Relaxed structures from a DFT study of the gas-phase abstraction ScCl3 + SiH3 → ScCl2 + SiH3Cl

They can include metastable forms and fragments. Learned potentials proposed many of the starting structures.

The reactants' complex (3 Cl, 3 H, 1 Sc and 1 Si atoms, doublet), relaxed in ωB97X-D3(BJ):
8
pbc="F F F"
Sc -0.255 0.035 -1.577
Cl -2.381 -0.795 -1.568
Cl 0.114 2.262 -1.174
Cl 1.547 -1.353 -1.8
Si 0.201 -0.017 1.26
H 1.584 0.472 1.429
H -0.836 0.851 1.857
H 0.026 -1.455 1.575
